Relaxed structures: amorphous Ti69Ca17Mo8W6

A learned potential made each cell by melting and quenching, and DFT then relaxed it at 0 K.

A cell of the glass, with its volume free (17 Ca, 8 Mo, 69 Ti and 6 W atoms), relaxed in r2SCAN:
100
Lattice="12.7476 0 0 0 12.7476 0 0 0 12.7476" pbc="T T T"
Ti 11.688 12.483 0.029
Ti 11.448 9.353 0.167
Ti 1.173 7.939 0.46
Ti 4.248 8.883 0.519
Ca 7.294 3.332 0.942
Ti 10.133 1.546 1.026
Ti 3.764 11.768 1.015
Ti 0.91 5.227 1.101
Ti 11.322 6.729 1.117
Ca 3.926 5.681 1.16
Ti 7.411 6.448 1.302
Ti 9.158 8.502 1.282
W 0.432 10.999 1.405
Mo 1.682 0.45 1.557
Ti 6.636 8.996 1.957
Mo 1.504 2.824 2.185
Ti 11.704 3.73 2.208
Mo 9.563 5.217 2.277
Ti 10.584 11.322 2.255
Ti 2.331 9.682 2.541
Ca 7.417 12.564 2.585
Ti 12.211 8.849 2.746
Ti 12.055 0.968 2.932
Ca 4.381 1.726 3.075
W 1.765 7.145 3.085
Ti 4.762 10.563 3.068
Ti 4.508 7.883 3.431
Ti 9.545 2.618 3.506
Ti 1.932 4.651 3.777
Ti 12.108 6.103 3.833
W 10.091 7.713 3.82
Ti 2.448 12.073 3.849
Ti 7.51 7.419 3.936
Ti 8.656 10.029 3.887
Ca 5.885 4.836 4.027
Ti 12.662 11.33 4.189
Ti 1.628 1.844 4.653
Ti 10.068 12.571 4.68
Ti 12.157 3.365 4.836
Ti 9.478 5.205 4.808
Ti 6.18 9.648 5.037
Ti 0.498 8.333 5.337
Ti 3.221 9.522 5.28
Ti 3.014 6.814 5.49
Ti 10.879 9.781 5.621
Ti 12.369 0.73 6.019
Ca 7.283 1.822 5.969
Mo 10.153 2.206 5.952
Ti 0.691 5.535 6.072
Mo 8.321 11.188 6.132
Ti 5.537 7.593 6.195
Ca 4.846 12.217 6.151
Ti 8.379 8.31 6.277
Ti 11.01 7.103 6.442
Ca 3.501 4.003 6.706
Ti 0.948 10.754 6.775
Ti 10.787 4.496 7.197
Ca 7.419 5.252 7.278
Ti 10.839 11.768 7.367
Ti 0.262 3.046 7.515
Ti 1.84 8.021 7.737
Ca 2.428 0.697 7.824
Ti 6.567 10.004 7.826
Mo 4.039 9.264 7.853
Ti 11.961 9.197 8.265
W 9.338 9.636 8.302
Ti 10.547 1.728 8.372
Ti 8.141 12.389 8.374
Ti 12.678 6.074 8.595
Ti 4.561 6.887 8.554
Ti 12.609 12.734 8.993
Ca 5.321 2.543 9.14
Ti 10.166 6.456 9.223
Ti 7.551 7.842 9.222
Ti 1.968 10.222 9.325
Mo 11.425 3.994 9.888
W 0.598 2.241 9.992
Ca 8.513 3.601 9.995
Ti 10.069 11.523 10.067
Ca 2.258 4.774 10.211
Ca 4.526 12.04 10.211
W 7.596 10.474 10.335
Ti 5.065 9.163 10.359
Mo 0.146 8.195 10.527
Ti 2.687 7.841 10.679
Ti 10.055 8.706 10.739
Ti 12.444 10.666 10.756
Ti 10.902 1.421 10.941
Ca 5.841 5.672 11.075
Ti 12.239 5.933 11.445
Ti 1.325 0.192 11.478
Ca 7.665 0.686 11.525
Ti 9.255 6.404 11.891
Ti 7.168 8.32 11.981
Ti 2.197 10.256 12.053
Ca 3.621 2.26 12.399
Ti 10.396 4.095 12.58
Ti 6.239 10.754 12.637
Ti 9.15 10.914 12.583
Ti 0.125 2.588 12.656

A cell of the glass, with its volume free (17 Ca, 8 Mo, 69 Ti and 6 W atoms), relaxed in r2SCAN:
100
Lattice="12.7306 0 0 0 12.7306 0 0 0 12.7306" pbc="T T T"
Ti 0.931 8.308 0.291
Ti 11.524 0.682 0.369
Ti 7.215 3.784 0.402
Ca 3.226 10.684 0.598
Ti 4.673 5.05 0.741
Ti 9.854 5.059 0.841
Ti 9.154 2.073 1.002
Ti 11.096 8.141 1.15
Mo 1.068 1.195 1.291
Ti 12.645 5.873 1.281
Mo 2.749 6.596 1.262
Ti 1.889 4.048 1.639
Ti 3.418 1.525 1.684
Ti 9.421 12.248 1.89
Ca 5.557 8.08 2.041
Ti 11.769 3.189 2.133
Ti 9.012 9.61 2.26
Ti 6.733 2.34 2.518
Ti 8.816 6.981 2.472
Ti 11.645 10.618 2.498
Ti 6.652 5.246 2.726
W 4.299 3.767 2.92
Ca 6.298 11.676 3.088
Ti 9.073 3.964 3.2
Ti 11.944 0.582 3.284
W 11.162 5.771 3.405
Ca 1.233 8.339 3.41
Ti 9.328 1.637 3.666
Ti 3.701 6.135 3.723
Ca 2.24 11.925 3.799
Ti 1.606 2.324 3.856
W 1.094 5.022 4.007
Ti 10.682 8.49 4.121
Ti 4.486 1.581 4.302
Ti 9.563 11.09 4.388
Ti 6.621 3.319 4.822
Ti 11.574 3.492 4.941
Ti 8.061 8.581 4.893
Mo 12.169 11.59 5.056
Ti 9.17 5.943 5.159
Ti 7.628 0.589 5.29
Ti 6.351 6.077 5.316
Ca 4.954 9.289 5.319
Ti 3.619 4.075 5.512
Ti 12.398 6.54 5.719
Ti 10.339 0.62 5.885
Mo 0.519 1.439 5.937
Ti 12.514 9.403 6.083
Ti 8.978 3.108 6.156
Ti 5.386 0.037 6.473
Ti 3.047 1.467 6.656
Ti 0.964 4.189 6.737
Ca 2.555 7.181 6.799
Ti 10.084 7.949 6.903
Ti 7.56 11.05 6.938
Ti 10.189 10.725 7.062
Ti 5.673 2.971 7.203
W 10.755 5.015 7.175
Ca 2.296 11.112 7.167
Ti 7.204 7.822 7.287
Ti 11.618 2.458 7.579
Ti 5.096 5.713 7.65
Ti 7.835 5.2 7.69
Ti 12.373 12.458 7.707
Ti 7.468 1.153 7.932
Mo 3.481 3.527 8.175
Ti 11.878 9.343 8.535
Ti 9.749 0.329 8.572
Ti 12.541 6.717 8.58
Ti 1.282 2.277 8.79
Ti 9.497 3.237 8.869
Ca 5.268 9.861 8.854
Ti 1.951 5.043 9.308
Ti 9.988 6.608 9.304
Ca 4.703 0.58 9.453
Ti 9.277 9.43 9.526
W 12.112 4.191 9.583
Ti 7.799 11.79 9.783
Ti 7.465 7.202 9.929
Ca 5.997 3.976 10.15
Ca 1.761 8.999 10.111
Ti 11.258 11.334 10.148
Ti 11.548 1.415 10.266
Ti 8.39 1.847 10.688
Ti 8.741 4.9 10.936
Ca 4.374 6.988 10.958
Ca 1.567 12.543 10.952
Mo 11.604 8.675 11.137
Ti 11.647 6.05 11.407
Ca 3.164 2.926 11.581
Mo 9.48 12.627 11.583
W 10.524 3.167 11.778
Ti 1.647 5.81 11.933
Ti 9.166 7.457 12.14
Ca 6.807 9.723 12.122
Ti 0.234 3.404 12.19
Ti 9.78 10.3 12.459
Ca 6.303 0.484 12.631
Ti 12.457 10.717 12.634
Mo 7.104 6.107 12.674

A cell of the glass, with its volume free (17 Ca, 8 Mo, 69 Ti and 6 W atoms), relaxed in r2SCAN:
100
Lattice="12.7692 0 0 0 12.7692 0 0 0 12.7692" pbc="T T T"
Ti 2.207 0.058 0.093
Ti 4.823 1.187 0.303
Ti 2.738 2.928 0.318
Ca 12.453 4.723 0.27
Ti 3.172 9.557 0.545
Mo 12.278 0.147 0.724
Ca 3.472 6.232 0.731
Ti 9.134 12.671 0.705
Ti 7.781 2.306 1.235
Ti 0.702 10.429 1.241
Ti 6.552 12.456 1.539
Ti 10.552 2.088 1.665
Ti 5.158 3.579 1.706
Ti 0.638 2.157 1.924
Ca 6.924 6.618 1.939
Ti 3.878 11.789 2.126
Ti 5.597 9.659 2.178
Ti 8.287 10.524 2.207
Ti 11.014 11.409 2.497
W 3.264 1.548 2.564
Ca 10.004 4.948 2.576
Ca 0.699 7.256 2.552
Ti 2.373 3.955 3.169
W 2.584 9.751 3.231
Ti 1.22 12.289 3.173
Ti 8.589 0.481 3.262
Ti 5.831 1.547 3.462
Ti 4.3 7.546 3.488
Ca 10.017 8.195 3.51
Ti 7.119 3.892 3.699
Ti 11.418 1.133 3.813
Ti 12.505 3.763 4.111
Mo 4.614 4.826 4.09
Ti 0.057 9.994 4.118
Ti 6.679 11.468 4.148
Mo 1.292 1.683 4.591
Mo 6.896 8.907 4.592
Ti 9.395 2.709 4.681
W 4.005 12.54 4.661
Ti 9.527 10.889 4.86
Ti 2.423 5.897 5.006
Ti 4.556 9.938 5.12
Ti 6.393 6.325 5.211
Ti 4.141 2.494 5.473
Ti 12.187 12.221 5.673
Ti 7.126 1.089 5.778
Ti 1.913 8.534 5.831
Ti 9.691 0.552 5.928
Ca 12.172 6.442 5.86
W 1.786 11.082 5.863
Ca 9.134 5.558 5.977
Mo 4.268 7.485 6.043
W 6.463 3.591 6.21
Ti 1.745 3.616 6.329
Ti 11.874 2.191 6.365
Ti 8.822 8.855 6.577
Ti 11.928 9.608 6.713
Ti 2.23 0.69 6.78
Ti 7.014 10.966 6.84
Ti 4.932 0.166 7.113
Ti 4.32 5.044 7.133
Ti 6.165 8.478 7.405
Ti 8.755 2.7 7.452
Ti 1.823 6.292 7.529
Ti 3.701 10.35 7.63
Ti 9.882 11.257 7.567
Ti 3.468 2.474 8.22
Ti 0.283 11.739 8.225
Ti 7.853 0.171 8.537
Ti 6.124 2.478 8.525
Ti 1.281 9.111 8.531
Ti 0.775 1.738 8.722
Ca 7.2 5.68 8.686
Ti 3.711 7.654 8.679
Ti 10.743 0.85 8.891
Ca 10.579 7.506 9.034
Ca 11.518 4.091 9.153
Ti 8.254 9.992 9.255
Mo 5.718 10.348 9.253
Ti 2.666 12.351 9.405
Ti 11.32 10.453 9.735
Ti 5.425 0.086 9.905
Ti 8.583 2.429 9.884
Ca 2.422 4.782 10.156
Ti 3.457 9.764 10.382
Mo 9.255 12.177 10.571
Ti 12.716 12.753 10.706
Ti 3.402 1.661 10.861
Ti 1.152 10.686 11.211
Ca 5.63 3.889 11.328
Ca 0.72 7.8 11.36
Ca 5.949 8.043 11.427
Ti 0.636 2.207 11.607
W 7.203 1.029 11.677
Ti 10.361 1.605 11.692
Ti 7.113 11.111 11.919
Ca 8.921 4.742 12.03
Mo 4.415 11.591 12.08
Ti 11.021 11.164 12.334
Ca 9.677 8.481 12.557

A cell of the glass, with its volume free (17 Ca, 8 Mo, 69 Ti and 6 W atoms), relaxed in r2SCAN:
100
Lattice="12.7502 0 0 0 12.7502 0 0 0 12.7502" pbc="T T T"
Ti 2.203 11.669 0.19
Ti 1.073 1.551 0.359
Ca 2.838 8.186 0.427
Ca 12.398 8.623 0.602
W 3.64 1.111 0.741
Ca 9.779 6.013 0.897
Mo 7.261 3.903 0.996
Ca 7.162 8.145 1.3
Ti 6.456 1.357 1.457
Ti 4.715 3.599 1.628
Ti 7.504 11.321 2.163
Ti 4.703 11.831 2.213
Ti 9.147 0.555 2.441
Ti 0.154 10.923 2.434
Ti 2.474 5.339 2.527
Ti 12.087 0.925 2.595
Ti 9.101 3.353 2.574
Ti 12.462 6.104 2.588
Ti 10.039 10.587 2.695
Ti 2.071 0.145 2.827
Ti 1.809 2.719 2.767
Ti 4.611 8.979 2.832
Mo 2.504 10.318 2.811
Ti 11.96 3.522 2.952
Ti 4.934 6.136 3.009
Ti 7.583 5.634 3.342
Ti 10.762 8.074 3.3
Ti 1.729 7.883 3.376
Ti 4.42 1.464 3.466
Ti 6.618 3.076 3.853
W 8.209 9.112 3.915
Mo 6.781 0.381 4.046
Mo 10.349 5.168 4.032
Ti 3.81 3.897 4.358
Ti 10.168 1.787 4.565
Ti 6.119 10.495 4.574
Ti 11.486 11.951 4.645
Ti 0.132 9.472 4.8
Mo 0.162 1.778 4.943
Ti 1.158 4.508 4.946
Ti 6.011 7.812 5.027
Ti 8.735 11.731 5.046
Mo 4.136 12.001 4.977
Ti 3.275 6.429 5.157
Ti 12.264 6.755 5.239
Ti 3.367 9.316 5.22
Ti 8.977 7.028 5.42
Ti 1.451 11.924 5.353
W 2.662 1.762 5.619
W 5.876 5.214 5.567
Ti 10.257 9.45 5.615
Ti 8.596 4.138 5.659
W 5.259 1.918 6.065
Ti 11.44 3.845 6.142
Ti 7.982 1.471 6.413
Ti 1.589 7.912 6.658
Ti 7.595 9.369 6.825
W 6.477 12.111 6.782
Ti 11.254 1.069 6.928
Ti 3.547 4.232 7.027
Ti 12.18 10.799 7.032
Ti 4.919 9.886 7.167
Ti 7.413 6.401 7.388
Ti 0.981 2.771 7.506
Ti 0.435 5.529 7.516
Ti 4.679 6.776 7.46
Ti 2.139 10.472 7.519
Ti 6.617 3.739 7.602
Ti 10.068 5.681 7.624
Ti 11.841 8.08 7.606
Ti 3.858 12.713 7.565
Ti 1.003 0.091 8.037
Mo 9.477 8.299 8.022
Ti 9.273 2.854 8.288
Ca 9.283 11.71 8.401
Ti 6.209 1.471 8.76
Ti 3.44 2.26 8.969
Ti 11.546 3.768 8.987
Ti 5.849 11.492 9.186
Ti 2.304 4.698 9.378
Ti 11.634 1.106 9.54
Ti 4.914 4.553 9.554
Ca 2.644 7.943 9.695
Ca 6.455 8.273 9.767
Ti 3.085 11.333 9.943
Ca 0.006 10.413 10.073
Ti 0.816 2.758 10.377
Ca 8.196 5.094 10.406
Ca 11.615 6.639 10.366
Mo 1.843 0.58 10.724
Ti 4.612 0.567 11.026
Ca 9.27 9.525 11.48
Ca 8.028 0.363 11.583
Ti 5.994 2.915 11.706
Ti 3.27 3.122 11.705
Ca 10.53 2.871 12.291
Ca 5.298 10.502 12.3
Ca 5.111 5.928 12.389
Ca 0.89 4.97 12.612
Ca 11.459 12.233 12.592

A cell of the glass, with its volume free (17 Ca, 8 Mo, 69 Ti and 6 W atoms), relaxed in r2SCAN:
100
Lattice="12.7448 0 0 0 12.7448 0 0 0 12.7448" pbc="T T T"
Ti 9.37 10.929 0.02
W 4.196 5.51 0.111
Ti 0.833 8.442 0.101
Ti 0.249 11.072 0.211
Ti 6.57 11.854 0.728
Ti 11.774 6.427 0.816
Ti 8.837 7.115 0.836
Ti 1.536 5.574 0.88
Ca 2.983 2.776 1.152
Ti 10.903 9.036 1.182
Ti 7.823 4.396 1.254
Ti 3.403 7.709 1.253
Mo 6.019 1.902 1.631
Ca 11.371 2.757 1.586
Ti 8.841 0.384 1.757
Ti 2.524 10.357 1.805
Mo 11.099 11.942 1.846
Ti 4.177 12.62 1.838
Ti 1.15 0.128 1.985
Ti 6.12 7.098 2.101
Ti 5.262 9.87 2.124
Mo 5.549 4.605 2.208
Ti 8.002 10.353 2.467
Ti 1.054 7.674 2.552
Ti 10.126 5.519 2.681
Ti 0.05 10.496 2.847
Ti 3.021 5.577 3.183
Ti 7.715 2.459 3.343
W 12.658 5.482 3.336
Ti 6.441 12.523 3.506
Ti 8.673 7.822 3.563
Ti 11.48 7.907 3.807
Mo 3.94 7.889 3.893
Ti 10.236 10.406 3.86
Ti 7.777 5.204 3.952
Ti 2.598 12.309 4.108
Ti 9.167 0.018 4.237
Ca 1.336 2.929 4.218
Ti 2.036 9.544 4.43
Ca 4.76 2.528 4.581
Ti 4.533 10.599 4.736
Ti 6.258 8.539 4.813
Ca 10.315 3.021 4.929
Ti 5.449 5.792 4.961
Ca 12.34 0.003 5.14
Ti 10.207 6.037 5.169
Ti 1.163 6.918 5.392
Ti 7.572 10.786 5.504
Mo 3.115 5.453 5.887
W 9.751 8.895 5.88
Ti 12.433 9.654 5.903
Ti 7.896 0.877 5.953
Ti 7.84 6.858 6.172
Ti 3.51 8.421 6.445
Ti 5.05 12.471 6.44
Ti 7.313 4.112 6.588
Ti 2.529 11.061 6.619
Ti 9.733 11.422 6.896
Ti 11.677 7.375 6.988
Ca 2.531 1.577 7.376
W 6.037 1.94 7.427
Ca 0.133 4.343 7.354
Ti 4.659 4.256 7.561
Ti 5.57 6.925 7.574
Ti 5.604 9.995 7.627
Ti 8.222 9.204 7.904
Ti 1.193 8.79 8.004
Ti 2.602 6.292 8.162
Ti 7.369 12.275 8.219
Ca 9.648 1.98 8.437
Ti 11.021 9.436 8.5
Ca 9.39 6.075 8.564
Ca 0.057 11.977 8.747
Ti 4.96 0.337 9.188
W 6.621 4.964 9.208
W 3.964 8.483 9.237
Ti 3.424 11.014 9.239
Ti 6.768 2.323 9.879
Ti 6.82 7.959 9.949
Ti 8.98 10.744 9.992
Mo 4.701 6.076 10.152
Ca 12.367 7.077 10.228
Ca 3.554 3.347 10.293
Ti 6.045 10.617 10.374
Ti 1.894 9.556 10.802
Ca 0.238 3.829 11.067
Ti 2.495 6.763 11.103
Mo 7.606 12.55 11.092
Ti 9.608 8.401 11.228
Ti 11.617 10.07 11.194
Ca 1.94 0.38 11.389
Ca 9.337 4.606 11.451
Ca 10.847 0.609 11.563
Ti 4.74 8.459 11.838
Ti 5.282 0.991 11.987
Mo 5.984 3.706 12.059
Ti 6.682 6.304 12.15
Ti 4.029 11.095 12.322
Ti 7.894 1.897 12.505
Ti 7.205 9.188 12.682

A cell of the glass, with its volume free (17 Ca, 8 Mo, 69 Ti and 6 W atoms), relaxed in r2SCAN:
100
Lattice="12.7595 0 0 0 12.7595 0 0 0 12.7595" pbc="T T T"
Ca 11.638 4.308 0.075
Ti 4.243 6.12 0.321
Ti 11.102 11.645 0.283
Ti 10.383 9.076 0.399
Ti 12.638 7.737 0.962
Mo 4.338 11.283 0.976
Ti 5.228 8.605 1.058
Ti 1.703 5.812 1.249
Ca 1.377 2.321 1.361
Ti 1.796 11.335 1.421
Ca 7.343 0.81 1.499
Ti 2.37 8.701 1.452
Ca 8.293 4.104 1.558
Ti 10.252 6.408 1.848
Ti 6.783 10.513 1.796
W 8.195 8.043 1.956
Ca 4.811 3.652 2.061
Ca 10.719 0.98 2.284
Ti 12.203 10.27 2.269
Ti 9.344 10.655 2.393
W 6.344 6.274 2.603
Ti 3.86 7.104 3.083
Ca 4.049 0.52 3.163
Ti 3.971 10.005 3.245
Ti 10.644 8.41 3.381
Ti 0.189 6.94 3.467
W 6.234 8.603 3.767
Ca 11.331 3.995 3.902
Ti 1.35 9.573 4.075
Ca 2.295 4.388 4.26
Ca 0.772 0.11 4.351
Ti 8.361 6.584 4.446
Ti 8.716 9.391 4.82
Ti 10.916 10.981 4.878
Ca 6.706 11.653 4.901
Mo 2.226 7.347 5.046
Ca 7.365 3.428 5.103
Ti 5.531 6.232 5.305
Mo 10.848 6.513 5.274
Ti 4.326 8.706 5.764
Ti 12.109 8.768 5.855
Ca 9.982 0.947 6.308
Ca 4.039 2.39 6.406
Ti 0.35 6.083 6.536
W 6.928 8.52 6.485
Ca 0.311 2.823 6.942
Ca 3.315 11.581 6.859
Ti 9.518 7.919 7.017
Ti 3.151 5.852 7.092
Ti 1.681 8.557 7.144
Ti 10.283 4.767 7.206
Ti 7.635 5.916 7.247
Ti 0.121 11.256 7.231
Ti 8.313 10.476 7.633
Mo 10.731 10.605 7.663
Mo 5.486 4.735 7.814
Ca 6.506 0.553 8.143
Ti 5.079 7.436 8.217
Ti 11.603 7.446 8.431
Ti 7.827 3.503 8.742
Ti 5.688 9.99 8.704
Ti 2.413 3.903 8.981
Ti 12.252 0.839 9.109
Ti 1.442 6.573 9.166
Ti 9.514 0.156 9.298
W 10.292 2.727 9.294
W 9.524 5.941 9.347
Ti 7.75 8.096 9.29
Ti 3.055 9.075 9.335
Mo 0.355 9.415 9.315
Ti 2.616 1.337 9.387
Ti 4.962 2.971 9.526
Ti 11.973 4.783 9.506
Ti 1.606 11.673 9.779
Ti 6.728 5.765 10.02
Mo 7.752 11 10.011
Ti 4.345 12.073 10.001
Ti 3.986 5.791 10.239
Ti 10.044 9.214 10.228
Ti 11.541 11.385 10.35
Ti 0.623 2.651 10.78
Ti 7.782 1.565 10.967
Ti 5.114 8.388 11.015
Ti 12.14 7.124 11.106
Ti 8.964 4.156 11.163
Mo 1.431 5.272 11.416
Ti 10.706 1.332 11.49
Ti 3.256 3.389 11.648
Ti 2.262 7.649 11.735
Ti 6.214 3.835 11.807
Ti 9.403 6.932 11.807
Ti 3.068 10.296 11.751
Ti 5.219 1.428 11.915
Ti 5.996 11.393 11.905
Ti 8.795 11.786 12.049
Ti 0.404 0.089 12.059
Ti 3.024 0.325 12.134
Ti 7.735 9.13 12.075
Ti 0.282 9.853 12.066
Ti 6.834 6.573 12.653
